Relaxed structures: Pmc21 InGaN2(010) [wurtzite (10-10)] on I41/a CaMoO4(001)

3 cells of InGaN2(010) on 2 of CaMoO4(001), with [001] along [100]; the film is strained by +3.9% and −4.4% in the plane and +0.1% along its normal. The learned potential PET-MAD placed the film on the substrate, for up to three pairs of terminations. DFT then relaxed up to 6 Å on each side of the interface, with the rest of the substrate held and the rest of the film rigid, and the same atoms of each slab alone.

The interface (14 Ca, 24 Ga, 24 In, 14 Mo, 48 N and 56 O atoms), relaxed in r2SCAN+rVV10:
180
Lattice="5.2092 0 0 0 10.4184 0 0 0 56" pbc="T T F"
O 4.327 1.164 7.036
O 0.876 4.057 7.034
O 4.327 6.373 7.036
O 0.876 9.266 7.034
Mo 5.205 0.004 8.009
Mo 5.205 5.213 8.009
Ca 2.602 2.605 8.062
Ca 2.602 7.814 8.062
O 1.283 0.893 8.913
O 3.923 4.317 8.912
O 1.283 6.103 8.913
O 3.923 9.527 8.912
O 3.955 1.758 9.848
O 3.955 6.967 9.848
O 1.255 3.451 9.851
O 1.255 8.66 9.851
Ca 2.603 0 10.786
Mo 0 2.604 10.791
Ca 2.603 5.21 10.786
Mo 0 7.814 10.791
O 0.802 1.357 11.762
O 4.406 3.852 11.762
O 0.802 6.566 11.762
O 4.406 9.061 11.762
O 3.404 1.343 12.672
O 1.805 3.866 12.672
O 3.404 6.552 12.672
O 1.805 9.076 12.672
Ca 0 0 13.64
Mo 2.605 2.605 13.64
Ca 0 5.209 13.64
Mo 2.605 7.814 13.64
O 1.343 1.805 14.607
O 3.866 3.404 14.607
O 1.343 7.015 14.607
O 3.866 8.613 14.607
O 3.866 0.799 15.498
O 1.343 4.41 15.498
O 3.866 6.008 15.498
O 1.343 9.619 15.498
Mo 2.605 0 16.466
Ca 0 2.605 16.466
Mo 2.605 5.209 16.466
Ca 0 7.814 16.466
O 1.805 1.262 17.434
O 3.404 3.947 17.434
O 1.805 6.471 17.434
O 3.404 9.156 17.434
O 4.41 1.262 18.324
O 0.799 3.947 18.324
O 4.41 6.471 18.324
O 0.799 9.156 18.324
Mo 0 0 19.292
Ca 2.605 2.605 19.292
Mo 0 5.209 19.292
Ca 2.605 7.814 19.292
O 1.262 0.799 20.26
O 3.947 4.41 20.26
O 1.262 6.008 20.26
O 3.947 9.619 20.26
O 4.032 1.794 21.155
O 1.193 3.415 21.183
O 4.007 7.015 21.192
O 1.17 8.63 21.17
Ca 2.613 0.012 22.089
Ca 2.597 5.202 22.095
Mo 0.005 2.59 22.209
Mo 5.198 7.831 22.216
O 1.003 1.392 23.099
O 4.242 3.828 23.11
O 0.956 6.596 23.108
O 4.203 9.023 23.15
O 3.725 1.364 23.815
O 1.5 9.059 23.821
O 1.584 3.858 23.905
O 3.631 6.582 23.897
Mo 2.69 2.618 24.625
Mo 2.552 7.832 24.627
Ca 5.179 5.223 25.052
Ca 5.184 10.383 25.16
O 1.812 1.526 25.725
O 3.609 3.586 25.741
O 1.631 6.827 25.735
O 3.354 8.901 25.789
N 5.195 5.636 27.601
N 0.14 9.25 27.616
N 0.007 2.203 27.82
In 2.087 5.713 27.826
In 2.22 9.18 27.797
In 2.089 2.197 27.893
Ga 4.846 7.452 28.457
Ga 4.845 0.492 28.624
Ga 4.767 3.936 28.559
N 2.851 3.977 28.721
N 2.934 7.427 28.698
N 2.928 0.471 28.762
N 0.3 7.432 30.328
N 0.263 3.981 30.413
N 0.298 0.469 30.465
Ga 2.178 3.972 30.541
Ga 2.214 7.436 30.514
Ga 2.209 0.471 30.56
N 2.683 2.231 31.384
In 4.846 2.233 31.444
N 2.684 5.71 31.384
In 4.846 5.722 31.433
N 2.7 9.148 31.392
In 4.858 9.136 31.445
In 2.234 2.222 33.499
In 2.234 5.694 33.499
In 2.234 9.167 33.499
N 0.077 2.226 33.575
N 0.077 5.699 33.575
N 0.077 9.172 33.575
N 2.892 0.485 34.543
Ga 4.812 0.487 34.461
N 2.892 3.957 34.543
Ga 4.812 3.959 34.461
N 2.892 7.43 34.543
Ga 4.812 7.432 34.461
N 0.287 0.486 36.264
Ga 2.208 0.486 36.348
N 0.287 3.959 36.264
Ga 2.208 3.959 36.348
N 0.287 7.432 36.264
Ga 2.208 7.432 36.348
N 2.682 2.227 37.234
N 2.682 5.699 37.234
N 2.682 9.172 37.234
In 4.839 2.224 37.31
In 4.839 5.697 37.31
In 4.839 9.169 37.31
N 0.077 2.226 39.43
In 2.234 2.222 39.354
N 0.077 5.699 39.43
In 2.234 5.694 39.354
N 0.077 9.172 39.43
In 2.234 9.167 39.354
Ga 4.812 0.487 40.316
Ga 4.812 3.959 40.316
Ga 4.812 7.432 40.316
N 2.892 0.485 40.398
N 2.892 3.957 40.398
N 2.892 7.43 40.398
N 0.287 0.486 42.119
N 0.287 3.959 42.119
N 0.287 7.432 42.119
Ga 2.208 0.486 42.203
Ga 2.208 3.959 42.203
Ga 2.208 7.432 42.203
N 2.682 2.227 43.089
N 2.682 5.699 43.089
N 2.682 9.172 43.089
In 4.839 2.224 43.165
In 4.839 5.697 43.165
In 4.839 9.169 43.165
In 2.247 2.221 45.216
In 2.247 5.694 45.216
In 2.247 9.167 45.216
N 0.089 2.223 45.278
N 0.089 5.696 45.278
N 0.089 9.168 45.278
Ga 4.804 0.486 46.112
Ga 4.804 3.959 46.112
Ga 4.804 7.432 46.112
N 2.893 0.485 46.249
N 2.893 3.958 46.249
N 2.893 7.431 46.249
N 0.31 0.483 47.942
N 0.31 3.956 47.942
N 0.31 7.429 47.942
Ga 2.228 0.484 48.116
Ga 2.228 3.957 48.116
Ga 2.228 7.43 48.116
In 4.703 2.219 48.789
In 4.703 5.692 48.789
In 4.703 9.165 48.789
N 2.652 2.221 48.94
N 2.652 5.694 48.94
N 2.652 9.167 48.94

The strained slab of Pmc21 InGaN2(010) [wurtzite (10-10)] alone (24 Ga, 24 In and 48 N atoms), relaxed in r2SCAN+rVV10:
96
Lattice="5.2092 0 0 0 10.4184 0 0 0 34.56" pbc="T T F"
N 0.024 2.25 6.691
N 0.024 5.723 6.691
N 0.024 9.195 6.691
In 2.086 2.249 6.789
In 2.086 5.722 6.789
In 2.086 9.195 6.788
Ga 4.806 0.513 7.495
Ga 4.806 3.986 7.495
Ga 4.806 7.459 7.495
N 2.887 0.513 7.658
N 2.887 3.986 7.658
N 2.887 7.458 7.658
N 0.262 0.514 9.365
N 0.262 3.986 9.365
N 0.261 7.459 9.365
Ga 2.173 0.513 9.485
Ga 2.173 3.986 9.485
Ga 2.173 7.459 9.485
N 2.668 2.25 10.329
N 2.668 5.722 10.329
N 2.668 9.195 10.329
In 4.828 2.25 10.392
In 4.828 5.723 10.392
In 4.828 9.196 10.392
In 2.212 2.25 12.447
In 2.212 5.722 12.447
In 2.212 9.195 12.447
N 0.056 2.254 12.524
N 0.056 5.727 12.524
N 0.056 9.2 12.524
Ga 4.79 0.515 13.409
Ga 4.79 3.987 13.409
Ga 4.79 7.46 13.409
N 2.87 0.513 13.492
N 2.87 3.985 13.492
N 2.87 7.458 13.492
N 0.266 0.514 15.212
N 0.266 3.987 15.212
N 0.266 7.46 15.212
Ga 2.186 0.514 15.296
Ga 2.186 3.987 15.296
Ga 2.186 7.46 15.296
N 2.66 2.254 16.182
N 2.66 5.727 16.182
N 2.66 9.2 16.182
In 4.818 2.252 16.259
In 4.818 5.725 16.259
In 4.818 9.197 16.259
In 2.212 2.25 18.302
In 2.212 5.722 18.302
In 2.212 9.195 18.302
N 0.056 2.254 18.379
N 0.056 5.727 18.379
N 0.056 9.2 18.379
N 2.87 0.513 19.347
Ga 4.79 0.515 19.264
N 2.87 3.985 19.347
Ga 4.79 3.987 19.264
N 2.87 7.458 19.347
Ga 4.79 7.46 19.264
N 0.266 0.514 21.068
N 0.266 3.987 21.068
N 0.266 7.46 21.068
Ga 2.186 0.514 21.152
Ga 2.186 3.987 21.152
Ga 2.186 7.46 21.152
N 2.66 2.254 22.037
N 2.66 5.727 22.037
N 2.66 9.2 22.037
In 4.818 2.252 22.114
In 4.818 5.725 22.114
In 4.818 9.197 22.114
In 2.225 2.249 24.164
N 0.067 2.251 24.227
N 0.067 5.723 24.227
In 2.225 5.722 24.164
N 0.067 9.196 24.227
In 2.225 9.195 24.164
Ga 4.782 0.514 25.06
Ga 4.782 3.987 25.06
Ga 4.782 7.46 25.06
N 2.872 0.513 25.198
N 2.872 3.986 25.198
N 2.872 7.459 25.198
N 0.288 0.511 26.891
N 0.288 3.984 26.891
N 0.288 7.457 26.891
Ga 2.206 0.512 27.064
Ga 2.206 3.985 27.064
Ga 2.206 7.458 27.064
In 4.681 2.248 27.737
In 4.681 5.72 27.737
In 4.681 9.193 27.737
N 2.631 2.249 27.888
N 2.631 5.722 27.888
N 2.631 9.195 27.888

The interface (14 Ca, 24 Ga, 24 In, 14 Mo, 48 N and 56 O atoms), relaxed in r2SCAN+rVV10:
180
Lattice="5.2092 0 0 0 10.4184 0 0 0 56" pbc="T T F"
O 4.327 1.164 6.962
O 0.876 4.057 6.96
O 4.327 6.373 6.962
O 0.876 9.266 6.96
Mo 5.205 0.004 7.935
Mo 5.205 5.213 7.935
Ca 2.602 2.605 7.988
Ca 2.602 7.814 7.988
O 1.283 0.893 8.839
O 3.923 4.317 8.838
O 1.283 6.103 8.839
O 3.923 9.527 8.838
O 3.955 1.758 9.774
O 1.255 3.451 9.777
O 3.955 6.967 9.774
O 1.255 8.66 9.777
Ca 2.603 0 10.712
Mo 0 2.604 10.716
Ca 2.603 5.21 10.712
Mo 0 7.814 10.716
O 0.802 1.357 11.688
O 4.406 3.852 11.688
O 0.802 6.566 11.688
O 4.406 9.061 11.688
O 3.404 1.343 12.597
O 1.805 3.866 12.597
O 3.404 6.552 12.597
O 1.805 9.076 12.597
Ca 0 0 13.565
Mo 2.605 2.605 13.565
Ca 0 5.209 13.565
Mo 2.605 7.814 13.565
O 1.343 1.805 14.533
O 3.866 3.404 14.533
O 1.343 7.015 14.533
O 3.866 8.613 14.533
O 3.866 0.799 15.424
O 1.343 4.41 15.424
O 3.866 6.008 15.424
O 1.343 9.619 15.424
Mo 2.605 0 16.391
Ca 0 2.605 16.391
Mo 2.605 5.209 16.391
Ca 0 7.814 16.391
O 1.805 1.262 17.359
O 3.404 3.947 17.359
O 1.805 6.471 17.359
O 3.404 9.156 17.359
O 4.41 1.262 18.25
O 0.799 3.947 18.25
O 4.41 6.471 18.25
O 0.799 9.156 18.25
Mo 0 0 19.218
Ca 2.605 2.605 19.218
Mo 0 5.209 19.218
Ca 2.605 7.814 19.218
O 1.262 0.799 20.186
O 3.947 4.41 20.186
O 1.262 6.008 20.186
O 3.947 9.619 20.186
O 1.146 3.431 21.124
O 4.039 6.993 21.06
O 1.206 8.614 21.095
O 4.006 1.835 21.155
Ca 2.598 0.01 22.004
Ca 2.594 5.21 22.023
Mo 0.013 7.786 22.111
Mo 5.179 2.659 22.197
O 0.98 1.397 23.042
O 0.993 6.599 23.032
O 4.254 9.045 22.995
O 4.189 3.874 23.103
O 3.719 6.584 23.699
O 3.661 1.451 23.832
O 1.441 3.818 23.777
O 1.615 9.065 23.808
Mo 2.741 7.854 24.537
Mo 2.447 2.551 24.597
Ca 5.174 10.413 24.853
Ca 5.148 5.211 25.118
O 1.63 1.405 25.63
O 3.692 8.817 25.603
O 1.914 6.764 25.69
O 3.072 3.63 25.872
N 5.164 0.183 27.334
N 0.121 3.765 27.254
N 5.101 7.053 27.41
Ga 1.941 3.7 27.614
Ga 1.739 7.1 27.63
Ga 1.773 0.25 27.691
In 4.612 2.008 28.249
In 4.495 8.845 28.291
N 2.343 8.889 28.289
N 2.459 1.946 28.359
N 2.435 5.413 28.397
In 4.575 5.358 28.472
In 1.948 1.947 30.483
N 5 1.954 30.464
In 1.942 5.415 30.512
In 1.914 8.891 30.453
N 4.971 8.892 30.487
N 5.006 5.404 30.59
Ga 4.528 0.208 31.373
Ga 4.534 3.66 31.404
Ga 4.522 7.172 31.398
N 2.603 0.202 31.485
N 2.615 3.672 31.503
N 2.601 7.171 31.49
N 5.204 0.206 33.205
N 5.204 3.679 33.205
N 5.204 7.151 33.205
Ga 1.915 0.205 33.289
Ga 1.915 3.678 33.289
Ga 1.915 7.151 33.289
N 2.39 1.946 34.175
N 2.39 5.419 34.175
N 2.39 8.891 34.175
In 4.547 1.943 34.252
In 4.547 5.416 34.252
In 4.547 8.889 34.252
In 1.942 1.941 36.295
In 1.942 5.414 36.295
In 1.942 8.886 36.295
N 4.994 1.945 36.372
N 4.994 5.418 36.372
N 4.994 8.891 36.372
N 2.599 0.204 37.34
Ga 4.519 0.206 37.257
N 2.599 3.677 37.34
Ga 4.519 3.679 37.257
N 2.599 7.149 37.34
Ga 4.519 7.151 37.257
Ga 1.915 0.205 39.145
N 5.204 0.206 39.061
Ga 1.915 3.678 39.145
N 5.204 3.679 39.061
Ga 1.915 7.151 39.145
N 5.204 7.151 39.061
N 2.39 1.946 40.03
N 2.39 5.419 40.03
N 2.39 8.891 40.03
In 4.547 1.943 40.107
In 4.547 5.416 40.107
In 4.547 8.889 40.107
In 1.942 1.941 42.151
N 4.994 1.945 42.227
In 1.942 5.414 42.151
N 4.994 5.418 42.227
In 1.942 8.886 42.151
N 4.994 8.891 42.227
Ga 4.519 0.206 43.112
Ga 4.519 3.679 43.112
Ga 4.519 7.151 43.112
N 2.599 0.204 43.195
N 2.599 3.677 43.195
N 2.599 7.149 43.195
N 0.004 0.204 44.913
N 0.004 3.676 44.913
N 0.004 7.149 44.913
Ga 1.928 0.204 45.011
Ga 1.928 3.677 45.011
Ga 1.928 7.149 45.011
N 2.382 1.941 45.888
In 4.532 1.94 45.91
N 2.382 5.413 45.888
In 4.532 5.413 45.91
N 2.382 8.886 45.888
In 4.532 8.886 45.91
In 1.963 1.938 48.074
N 5.038 1.94 48.08
In 1.963 5.411 48.074
N 5.038 5.412 48.08
In 1.963 8.884 48.074
N 5.038 8.885 48.08
Ga 4.373 0.202 48.66
Ga 4.373 3.675 48.66
Ga 4.373 7.148 48.66
N 2.601 0.202 49.021
N 2.601 3.675 49.021
N 2.601 7.147 49.021

The strained slab of Pmc21 InGaN2(010) [wurtzite (10-10)] alone (24 Ga, 24 In and 48 N atoms), relaxed in r2SCAN+rVV10:
96
Lattice="5.2092 0 0 0 10.4184 0 0 0 35.84" pbc="T T F"
N 5.156 0.274 7.095
N 5.156 3.747 7.095
N 5.156 7.219 7.096
Ga 1.719 0.274 7.458
Ga 1.719 3.747 7.458
Ga 1.719 7.22 7.458
N 2.384 2.011 8.05
In 4.518 2.01 8.037
N 2.384 5.484 8.05
In 4.518 5.483 8.037
N 2.384 8.956 8.05
In 4.518 8.956 8.037
In 1.884 2.011 10.211
N 4.946 2.011 10.236
In 1.884 5.484 10.211
N 4.946 5.484 10.236
In 1.884 8.957 10.211
N 4.945 8.957 10.236
Ga 4.489 0.275 11.109
Ga 4.489 3.748 11.109
Ga 4.489 7.22 11.109
N 2.565 0.275 11.209
N 2.565 3.748 11.209
N 2.565 7.221 11.209
N 5.161 0.275 12.925
N 5.161 3.748 12.925
N 5.161 7.221 12.925
Ga 1.872 0.275 13.01
Ga 1.872 3.748 13.01
Ga 1.872 7.22 13.01
N 2.346 2.015 13.895
N 2.346 5.488 13.895
N 2.346 8.961 13.895
In 4.504 2.013 13.972
In 4.504 5.486 13.972
In 4.504 8.958 13.972
In 1.898 2.01 16.016
In 1.898 5.483 16.016
In 1.898 8.956 16.016
N 4.951 2.015 16.092
N 4.951 5.488 16.092
N 4.951 8.96 16.092
Ga 4.476 0.276 16.977
Ga 4.476 3.748 16.977
Ga 4.476 7.221 16.977
N 2.556 0.274 17.06
N 2.556 3.746 17.06
N 2.556 7.219 17.06
N 5.161 0.275 18.781
N 5.161 3.748 18.781
N 5.161 7.221 18.781
Ga 1.872 0.275 18.865
Ga 1.872 3.748 18.865
Ga 1.872 7.22 18.865
N 2.346 2.015 19.75
In 4.504 2.013 19.827
N 2.346 5.488 19.75
In 4.504 5.486 19.827
N 2.346 8.961 19.75
In 4.504 8.958 19.827
In 1.898 2.01 21.871
N 4.951 2.015 21.947
In 1.898 5.483 21.871
N 4.951 5.488 21.947
In 1.898 8.956 21.871
N 4.951 8.96 21.947
Ga 4.476 0.276 22.832
Ga 4.476 3.748 22.832
Ga 4.476 7.221 22.832
N 2.556 0.274 22.915
N 2.556 3.746 22.915
N 2.556 7.219 22.915
N 5.17 0.273 24.633
N 5.17 3.746 24.633
N 5.17 7.219 24.633
Ga 1.885 0.273 24.731
Ga 1.885 3.746 24.731
Ga 1.885 7.219 24.731
N 2.339 2.01 25.608
In 4.489 2.01 25.63
N 2.339 5.483 25.608
In 4.489 5.482 25.63
N 2.339 8.956 25.608
In 4.489 8.955 25.63
In 1.92 2.008 27.794
N 4.995 2.009 27.8
In 1.92 5.481 27.794
N 4.995 5.482 27.8
In 1.92 8.953 27.794
N 4.995 8.955 27.8
Ga 4.329 0.272 28.38
Ga 4.329 3.744 28.38
Ga 4.329 7.217 28.38
N 2.557 0.272 28.741
N 2.557 3.744 28.741
N 2.557 7.217 28.741
